Relaxed structures: Fm-3m TiN(100) on I-42d CuInTe2(110)

12 cells of TiN(100) on 2 of CuInTe2(110), with [011] along [1-10]; the film is strained by +3.6% and −2.2% in the plane and −0.1% along its normal. The learned potential PET-MAD placed the film on the substrate, for up to three pairs of terminations. DFT then relaxed up to 6 Å on each side of the interface, with the rest of the substrate held and the rest of the film rigid, and the same atoms of each slab alone.

The interface (22 Cu, 22 In, 72 N, 44 Te and 72 Ti atoms), relaxed in r2SCAN+rVV10:
232
Lattice="5.0725 7.1672 0 -10.1268 7.1672 0 0 0 50.4" pbc="T T F"
Te -5.306 6.181 7.455
Te 2.293 6.181 7.455
Te -0.016 2.795 7.566
Te -2.543 9.963 7.566
Cu -5.442 3.858 8.376
Cu 2.158 3.858 8.376
In -3.055 7.349 8.389
In 4.545 7.349 8.389
Cu -6.12 7.069 9.719
Cu 1.48 7.069 9.719
Te -6.368 9.681 9.784
Te 1.232 9.681 9.784
In -1.269 3.646 9.914
In -3.797 10.814 9.914
Te -8.665 6.422 10.084
Te -1.065 6.421 10.084
Te -4.971 6.36 11.935
Te 2.629 6.36 11.935
Cu -10.125 7.165 12.071
Cu -2.525 7.165 12.071
In -7.586 10.718 12.089
In 0.013 10.718 12.089
Te -0.085 2.565 12.238
Te -2.612 9.732 12.238
Te -1.348 6.149 14.133
Te -3.875 13.316 14.133
Cu -1.264 3.584 14.283
In -6.327 7.167 14.283
In 1.273 7.167 14.283
Cu -3.791 10.751 14.283
Te -3.711 2.81 14.433
Te -6.238 9.977 14.433
Te 0.089 2.81 16.328
Te -2.438 9.977 16.328
In 0 0 16.478
Cu -5.063 3.584 16.478
Cu 2.536 3.584 16.478
In -2.527 7.167 16.478
Te -5.148 6.149 16.628
Te 2.452 6.149 16.628
Te -6.412 9.732 18.523
Te 1.188 9.732 18.523
In -1.264 3.584 18.673
Cu -6.327 7.167 18.673
Cu 1.273 7.167 18.673
In -3.791 10.751 18.673
Te -8.774 6.394 18.824
Te -1.174 6.394 18.824
Te -4.974 6.394 20.718
Te 2.625 6.394 20.718
Cu 0 0 20.868
In -5.063 3.584 20.868
In 2.536 3.584 20.868
Cu -2.527 7.167 20.868
Te -0.085 2.565 21.019
Te -2.612 9.732 21.019
Te -1.348 6.149 22.913
Te -3.875 13.316 22.913
Cu -1.264 3.584 23.064
In -6.327 7.167 23.064
In 1.273 7.167 23.064
Cu -3.791 10.751 23.064
Te -3.711 2.81 23.214
Te -6.238 9.977 23.214
Te 0.133 2.792 25.063
Te -2.432 9.976 25.079
Cu -5.099 3.62 25.189
Cu 2.549 3.6 25.232
In -2.549 7.163 25.28
In -5.051 14.313 25.322
Te -5.184 6.146 25.424
Te 2.434 6.134 25.411
Te 1.179 9.676 27.137
Te -6.315 9.688 27.168
In -1.332 3.552 27.324
Cu 1.217 7.144 27.445
In -3.755 10.84 27.404
Cu -6.448 7.127 27.454
Te -1.243 6.367 27.681
Te -8.893 6.444 27.782
Cu -2.998 7.452 29.275
Te 2.457 6.295 29.531
Te 0.077 2.63 29.58
Te -5.218 6.323 29.568
Te -2.258 9.853 29.592
In -4.401 3.543 29.715
In -7.131 10.572 29.706
Cu 4.61 7.396 30.308
Ti 2.611 6.948 32.336
N 4.807 7.244 32.315
Ti -0.726 2.24 32.385
Ti -3.257 3.961 32.423
N -1.174 4.304 32.4
Ti -5.801 5.803 32.383
N -3.649 6.058 32.435
N 0.503 6.685 32.406
N -6.225 7.889 32.416
Ti -4.092 8.149 32.435
N -1.97 8.432 32.432
N 2.24 9.046 32.392
Ti -6.615 9.95 32.436
N -4.526 10.256 32.397
Ti -2.429 10.563 32.402
N -0.34 10.872 32.428
N -2.837 12.653 32.359
N 1.398 2.483 32.454
Ti 0.948 4.591 32.459
N 3.082 4.879 32.456
Ti -1.574 6.364 32.509
Ti -8.289 7.568 32.486
Ti 0.125 8.754 32.471
Ti -4.926 12.319 32.48
N 2.653 6.971 34.445
N -0.726 2.191 34.45
Ti 1.391 2.501 34.499
N -3.263 3.978 34.463
Ti -1.163 4.251 34.51
N 0.953 4.586 34.458
Ti 3.069 4.882 34.496
N -5.8 5.783 34.459
Ti -3.709 6.059 34.504
N -1.569 6.371 34.479
Ti 0.577 6.679 34.508
Ti 4.721 7.292 34.474
N -8.324 7.563 34.461
Ti -6.197 7.879 34.511
N -4.095 8.16 34.453
Ti -2.003 8.49 34.505
N 0.121 8.763 34.46
Ti 2.25 9.051 34.487
N -6.631 9.959 34.489
Ti -4.53 10.24 34.508
N -2.416 10.559 34.467
Ti -0.304 10.872 34.485
N -4.934 12.35 34.457
Ti -2.797 12.621 34.497
Ti -0.729 2.191 36.57
N 1.381 2.491 36.618
Ti -3.268 3.98 36.575
N -1.151 4.285 36.617
Ti 0.962 4.582 36.568
N 3.073 4.884 36.617
Ti -5.789 5.778 36.578
N -3.681 6.074 36.618
Ti -1.573 6.373 36.58
N 0.539 6.672 36.616
Ti 2.655 6.97 36.579
N 4.764 7.27 36.596
Ti -8.329 7.571 36.567
N -6.215 7.866 36.618
Ti -4.099 8.164 36.567
N -1.99 8.463 36.618
Ti 0.122 8.767 36.568
N 2.233 9.059 36.608
Ti -6.634 9.963 36.587
N -4.52 10.259 36.616
Ti -2.411 10.553 36.576
N -0.303 10.854 36.613
Ti -4.945 12.349 36.564
N -2.834 12.648 36.611
N -0.728 2.192 38.686
Ti 1.381 2.493 38.712
N -3.259 3.984 38.686
Ti -1.15 4.285 38.712
N 0.963 4.581 38.686
Ti 3.072 4.882 38.712
N -5.791 5.776 38.686
Ti -3.682 6.076 38.712
N -1.569 6.373 38.686
Ti 0.54 6.674 38.712
N 2.654 6.97 38.686
Ti 4.763 7.271 38.712
N -8.323 7.568 38.686
Ti -6.214 7.868 38.712
N -4.1 8.165 38.686
Ti -1.991 8.466 38.712
N 0.122 8.762 38.686
Ti 2.231 9.063 38.712
N -6.632 9.957 38.686
Ti -4.523 10.257 38.712
N -2.409 10.554 38.686
Ti -0.3 10.854 38.712
N -4.941 12.346 38.686
Ti -2.832 12.646 38.712
Ti -0.729 2.192 40.789
N 1.384 2.49 40.808
Ti -3.261 3.984 40.789
N -1.148 4.282 40.808
Ti 0.961 4.581 40.789
N 3.074 4.879 40.808
Ti -5.793 5.776 40.789
N -3.68 6.074 40.808
Ti -1.57 6.373 40.789
N 0.543 6.671 40.808
Ti 2.652 6.97 40.789
N 4.765 7.268 40.808
Ti -8.325 7.568 40.789
N -6.212 7.865 40.808
Ti -4.102 8.165 40.789
N -1.989 8.463 40.808
Ti 0.121 8.762 40.789
N 2.233 9.06 40.808
Ti -6.634 9.957 40.789
N -4.521 10.254 40.808
Ti -2.411 10.554 40.789
N -0.298 10.852 40.808
Ti -4.943 12.346 40.789
N -2.83 12.644 40.808
Ti 1.384 2.49 42.781
Ti -1.148 4.282 42.781
Ti 3.074 4.879 42.781
Ti -3.68 6.074 42.781
Ti 0.543 6.671 42.781
Ti 4.765 7.268 42.781
Ti -6.212 7.866 42.781
Ti -1.989 8.463 42.781
Ti 2.234 9.06 42.781
Ti -4.521 10.255 42.781
Ti -0.298 10.852 42.781
Ti -2.83 12.644 42.781
N -0.727 2.193 42.953
N -3.259 3.985 42.953
N 0.964 4.582 42.953
N -5.79 5.777 42.953
N -1.568 6.374 42.953
N 2.655 6.971 42.953
N -8.322 7.568 42.953
N -4.099 8.166 42.953
N 0.123 8.763 42.953
N -6.631 9.957 42.953
N -2.409 10.555 42.953
N -4.94 12.347 42.953

The strained slab of Fm-3m TiN(100) alone (72 N and 72 Ti atoms), relaxed in r2SCAN+rVV10:
144
Lattice="5.0725 7.1672 0 -10.1268 7.1672 0 0 0 24" pbc="T T F"
N 1.384 2.498 6.698
N -1.148 4.29 6.698
N 3.075 4.887 6.698
N -3.679 6.082 6.698
N 0.543 6.679 6.698
N 4.766 7.276 6.698
N -6.211 7.874 6.698
N -1.989 8.471 6.698
N 2.234 9.068 6.698
N -4.52 10.263 6.698
N -0.298 10.86 6.698
N -2.83 12.652 6.698
Ti -0.728 2.199 6.862
Ti -3.259 3.991 6.861
Ti 0.963 4.588 6.862
Ti -5.791 5.783 6.862
Ti -1.568 6.38 6.862
Ti 2.654 6.977 6.862
Ti -8.323 7.575 6.862
Ti -4.1 8.172 6.862
Ti 0.122 8.769 6.862
Ti -6.631 9.964 6.862
Ti -2.409 10.561 6.862
Ti -4.941 12.354 6.862
N -0.727 2.2 8.831
N -3.259 3.991 8.83
N 0.963 4.589 8.831
N -5.791 5.783 8.831
N -1.568 6.38 8.83
N 2.654 6.977 8.831
N -8.322 7.575 8.83
N -4.1 8.172 8.831
N 0.123 8.769 8.83
N -6.631 9.964 8.83
N -2.409 10.561 8.831
N -4.941 12.353 8.83
Ti 1.384 2.499 8.87
Ti -1.147 4.289 8.87
Ti 3.074 4.887 8.87
Ti -3.68 6.082 8.87
Ti 0.544 6.679 8.87
Ti 4.765 7.277 8.87
Ti -6.21 7.873 8.87
Ti -1.989 8.472 8.87
Ti 2.234 9.068 8.87
Ti -4.52 10.263 8.87
Ti -0.298 10.86 8.87
Ti -2.829 12.651 8.87
Ti -0.727 2.2 10.921
Ti -3.259 3.991 10.921
Ti 0.964 4.588 10.921
Ti -5.791 5.783 10.921
Ti -1.568 6.38 10.921
Ti 2.655 6.978 10.921
Ti -8.322 7.575 10.921
Ti -4.1 8.172 10.921
Ti 0.123 8.769 10.921
Ti -6.631 9.964 10.921
Ti -2.409 10.561 10.921
Ti -4.941 12.353 10.921
N 1.385 2.498 10.973
N -1.148 4.29 10.973
N 3.075 4.887 10.973
N -3.679 6.081 10.973
N 0.544 6.679 10.973
N 4.766 7.276 10.973
N -6.211 7.873 10.973
N -1.988 8.471 10.973
N 2.234 9.068 10.973
N -4.52 10.262 10.973
N -0.297 10.86 10.973
N -2.829 12.651 10.973
N -0.726 2.199 13.04
N -3.257 3.991 13.04
N 0.965 4.588 13.04
N -5.789 5.783 13.04
N -1.567 6.38 13.04
N 2.656 6.977 13.04
N -8.321 7.574 13.04
N -4.098 8.172 13.04
N 0.124 8.769 13.04
N -6.63 9.963 13.04
N -2.407 10.561 13.04
N -4.939 12.352 13.04
Ti 1.383 2.499 13.067
Ti -1.148 4.291 13.067
Ti 3.074 4.888 13.067
Ti -3.68 6.083 13.067
Ti 0.542 6.68 13.067
Ti 4.765 7.277 13.067
Ti -6.212 7.875 13.067
Ti -1.989 8.472 13.067
Ti 2.233 9.069 13.067
Ti -4.521 10.264 13.067
Ti -0.298 10.861 13.067
Ti -2.83 12.653 13.067
Ti -0.727 2.199 15.144
Ti -3.259 3.991 15.144
Ti 0.963 4.588 15.144
Ti -5.791 5.782 15.144
Ti -1.568 6.38 15.144
Ti 2.654 6.977 15.144
Ti -8.322 7.574 15.144
Ti -4.1 8.171 15.144
Ti 0.123 8.769 15.144
Ti -6.632 9.963 15.144
Ti -2.409 10.56 15.144
Ti -4.941 12.352 15.144
N 1.386 2.497 15.163
N -1.146 4.288 15.163
N 3.076 4.886 15.163
N -3.678 6.08 15.163
N 0.545 6.677 15.163
N 4.767 7.275 15.163
N -6.21 7.872 15.163
N -1.987 8.469 15.163
N 2.236 9.067 15.163
N -4.519 10.261 15.163
N -0.296 10.858 15.163
N -2.828 12.65 15.163
Ti 1.386 2.497 17.136
Ti -1.146 4.289 17.136
Ti 3.076 4.886 17.136
Ti -3.678 6.08 17.136
Ti 0.545 6.678 17.136
Ti 4.767 7.275 17.136
Ti -6.21 7.872 17.136
Ti -1.987 8.469 17.136
Ti 2.236 9.067 17.136
Ti -4.519 10.261 17.136
Ti -0.296 10.859 17.136
Ti -2.828 12.65 17.136
N -0.725 2.199 17.308
N -3.256 3.991 17.308
N 0.966 4.589 17.308
N -5.788 5.783 17.308
N -1.566 6.38 17.308
N 2.657 6.978 17.308
N -8.32 7.575 17.308
N -4.097 8.172 17.308
N 0.125 8.769 17.308
N -6.629 9.964 17.308
N -2.406 10.561 17.308
N -4.938 12.353 17.308
